Relaxed structures: I41md NbP(001) on P4/mmm K2PtCl4(001)

9 cells of NbP(001) on 2 of K2PtCl4(001), with [100] along [110]; the film is strained by −1.4% and −1.4% in the plane and +1.4% along its normal. The learned potential PET-MAD placed the film on the substrate, for up to three pairs of terminations. DFT then relaxed up to 6 Å on each side of the interface, with the rest of the substrate held and the rest of the film rigid, and the same atoms of each slab alone.

The interface (40 Cl, 20 K, 45 Nb, 45 P and 10 Pt atoms), relaxed in r2SCAN+rVV10:
160
Lattice="6.9727 6.9727 0 -6.9727 6.9727 0 0 0 48" pbc="T T F"
K 0.008 3.487 7.246
K 0.008 10.46 7.246
Cl -5.333 5.339 8.989
Cl -1.644 5.336 8.974
Cl 1.64 5.339 8.989
Cl 5.329 5.336 8.974
Pt -0.002 6.97 9.007
Pt 6.971 6.97 9.007
Cl -5.332 8.604 8.985
Cl -1.644 8.599 8.964
Cl 1.641 8.604 8.985
Cl 5.329 8.599 8.964
K -3.483 6.973 10.956
K 3.49 6.973 10.956
K -0.002 3.489 11.052
K -0.003 10.462 11.052
Pt 0 0 13.036
Cl -1.636 1.636 13.036
Cl 1.636 1.636 13.036
Cl -5.336 5.336 13.036
Cl -1.636 5.336 13.036
Cl 1.636 5.336 13.036
Cl 5.336 5.336 13.036
Pt 0 6.973 13.036
Cl -1.636 8.609 13.036
Cl 1.636 8.609 13.036
K 0 3.486 15.061
K -3.486 6.973 15.061
K 3.486 6.973 15.061
K 0 10.459 15.061
Pt 0 0 17.085
Cl -1.636 1.636 17.085
Cl 1.636 1.636 17.085
Cl -5.336 5.336 17.085
Cl -1.636 5.336 17.085
Cl 1.636 5.336 17.085
Cl 5.336 5.336 17.085
Pt 0 6.973 17.085
Cl -1.636 8.609 17.085
Cl 1.636 8.609 17.085
K 0 3.486 19.109
K -3.486 6.973 19.109
K 3.486 6.973 19.109
K 0 10.459 19.109
Pt 0 0 21.134
Cl -1.636 1.636 21.134
Cl 1.636 1.636 21.134
Cl -5.336 5.336 21.134
Cl -1.636 5.336 21.134
Cl 1.636 5.336 21.134
Cl 5.336 5.336 21.134
Pt 0 6.973 21.134
Cl -1.636 8.609 21.134
Cl 1.636 8.609 21.134
K 0.056 10.323 23.027
K -3.447 6.617 23.149
K 0.229 3.549 23.23
K 3.255 7.409 23.314
Cl 3.145 4.543 23.979
Cl -5.991 7.717 24.372
K 5.704 5.824 25.116
K -3.403 9.13 25.42
Cl 1.242 7.511 25.714
Cl -0.733 10.058 25.938
Cl -2.054 6.293 26.295
Cl 2.605 10.802 26.341
Cl 0.137 3.654 26.358
Pt 2.636 5.336 26.37
Cl 4.88 8.342 26.355
Pt -5.456 7.116 26.716
Nb 1.562 7.112 28.186
Nb 1.421 2.565 28.333
Nb -0.876 4.946 28.307
Nb 3.777 9.589 28.301
Nb -3.239 7.233 28.387
Nb 6.172 7.285 28.386
Nb -0.856 9.608 28.403
Nb 1.5 11.961 28.357
Nb 3.805 4.978 28.46
P -0.782 7.281 29.231
P 1.457 9.518 29.23
P -0.893 2.646 29.303
P -3.149 4.903 29.32
P 1.44 4.915 29.324
P 3.79 7.288 29.31
P -3.191 9.565 29.259
P -0.793 11.932 29.274
P -5.513 7.286 29.403
Nb 0.292 1.455 31.24
Nb -2.021 3.772 31.212
Nb 2.627 3.76 31.21
Nb -4.333 6.088 31.226
Nb 0.299 6.092 31.187
Nb 4.967 6.101 31.223
Nb -2.014 8.409 31.179
Nb 2.625 8.423 31.184
Nb 0.316 10.731 31.183
P 0.3 3.78 32.194
P -2.01 6.1 32.184
P 2.634 6.092 32.178
P -4.333 8.416 32.188
P 0.304 8.416 32.174
P 4.94 8.424 32.196
P -2.013 10.738 32.171
P 2.625 10.734 32.183
P 0.312 13.057 32.191
Nb -0.853 2.603 34.101
Nb -3.177 4.928 34.101
Nb 1.471 4.928 34.101
Nb -5.502 7.252 34.101
Nb -0.853 7.252 34.101
Nb 3.795 7.252 34.101
Nb -3.177 9.576 34.101
Nb 1.471 9.576 34.101
Nb -0.853 11.9 34.101
P 1.472 2.604 35.072
P -0.852 4.929 35.072
P 3.796 4.929 35.072
P -3.176 7.253 35.072
P 1.472 7.253 35.072
P 6.12 7.253 35.072
P -0.852 9.577 35.072
P 3.796 9.577 35.072
P 1.472 11.902 35.072
Nb 0.31 3.765 36.97
Nb -2.014 6.089 36.97
Nb 2.635 6.089 36.97
Nb -4.338 8.414 36.97
Nb 0.31 8.414 36.97
Nb 4.959 8.414 36.97
Nb -2.014 10.738 36.97
Nb 2.635 10.738 36.97
Nb 0.31 13.062 36.97
P 0.31 1.44 37.958
P -2.015 3.765 37.958
P 2.634 3.765 37.958
P -4.339 6.089 37.958
P 0.31 6.089 37.958
P 4.958 6.089 37.958
P -2.015 8.413 37.958
P 2.634 8.413 37.958
P 0.31 10.737 37.958
Nb 1.474 2.606 39.901
Nb -0.85 4.93 39.901
Nb 3.798 4.93 39.901
Nb -3.175 7.254 39.901
Nb 1.474 7.254 39.901
Nb 6.122 7.254 39.901
Nb -0.85 9.579 39.901
Nb 3.798 9.579 39.901
Nb 1.474 11.903 39.901
P -0.853 2.606 40.822
P -3.177 4.93 40.822
P 1.472 4.93 40.822
P -5.501 7.254 40.822
P -0.853 7.254 40.822
P 3.796 7.254 40.822
P -3.177 9.579 40.822
P 1.472 9.579 40.822
P -0.853 11.903 40.822

The strained slab of I41md NbP(001) alone (45 Nb and 45 P atoms), relaxed in r2SCAN+rVV10:
90
Lattice="6.9727 6.9727 0 -6.9727 6.9727 0 0 0 25.6" pbc="T T F"
Nb 1.46 2.63 6.567
Nb -0.864 4.954 6.567
Nb 3.784 4.953 6.568
Nb -3.188 7.279 6.567
Nb 1.459 7.278 6.567
Nb 6.108 7.278 6.568
Nb -0.865 9.602 6.567
Nb 3.784 9.602 6.568
Nb 1.46 11.927 6.568
P -0.864 2.63 7.421
P -3.188 4.954 7.421
P 1.46 4.954 7.422
P -5.513 7.278 7.421
P -0.864 7.278 7.422
P 3.784 7.278 7.421
P -3.189 9.602 7.422
P 1.46 9.602 7.421
P -0.864 11.926 7.421
Nb 0.298 1.468 9.339
Nb -2.026 3.792 9.339
Nb 2.622 3.792 9.339
Nb -4.351 6.116 9.339
Nb 0.298 6.116 9.339
Nb 4.946 6.116 9.339
Nb -2.026 8.44 9.339
Nb 2.622 8.44 9.339
Nb 0.298 10.764 9.339
P 0.298 3.792 10.323
P -2.026 6.116 10.323
P 2.622 6.116 10.323
P -4.351 8.44 10.323
P 0.298 8.44 10.323
P 4.946 8.44 10.323
P -2.026 10.765 10.323
P 2.622 10.765 10.323
P 0.298 13.089 10.323
Nb -0.864 2.63 12.234
Nb -3.188 4.954 12.234
Nb 1.46 4.954 12.234
Nb -5.513 7.278 12.234
Nb -0.864 7.278 12.234
Nb 3.784 7.278 12.234
Nb -3.188 9.602 12.234
Nb 1.46 9.602 12.234
Nb -0.864 11.927 12.234
P 1.461 2.631 13.204
P -0.863 4.955 13.204
P 3.785 4.955 13.204
P -3.188 7.279 13.204
P 1.461 7.279 13.204
P 6.109 7.279 13.204
P -0.863 9.604 13.204
P 3.785 9.604 13.204
P 1.461 11.928 13.204
Nb 0.299 3.791 15.103
Nb -2.025 6.116 15.103
Nb 2.623 6.116 15.103
Nb -4.349 8.44 15.103
Nb 0.299 8.44 15.103
Nb 4.948 8.44 15.103
Nb -2.025 10.764 15.103
Nb 2.623 10.764 15.103
Nb 0.299 13.088 15.103
P 0.299 1.467 16.091
P -2.026 3.791 16.091
P 2.623 3.791 16.091
P -4.35 6.115 16.091
P 0.299 6.115 16.091
P 4.947 6.115 16.091
P -2.026 8.439 16.091
P 2.623 8.439 16.091
P 0.299 10.764 16.091
Nb 1.463 2.632 18.034
Nb -0.862 4.956 18.034
Nb 3.787 4.956 18.034
Nb -3.186 7.28 18.034
Nb 1.463 7.28 18.034
Nb 6.111 7.28 18.034
Nb -0.862 9.605 18.034
Nb 3.787 9.605 18.034
Nb 1.463 11.929 18.034
P -0.864 2.632 18.955
P -3.188 4.956 18.955
P 1.461 4.956 18.955
P -5.512 7.28 18.955
P -0.864 7.28 18.955
P 3.785 7.28 18.955
P -3.188 9.605 18.955
P 1.461 9.605 18.955
P -0.864 11.929 18.955
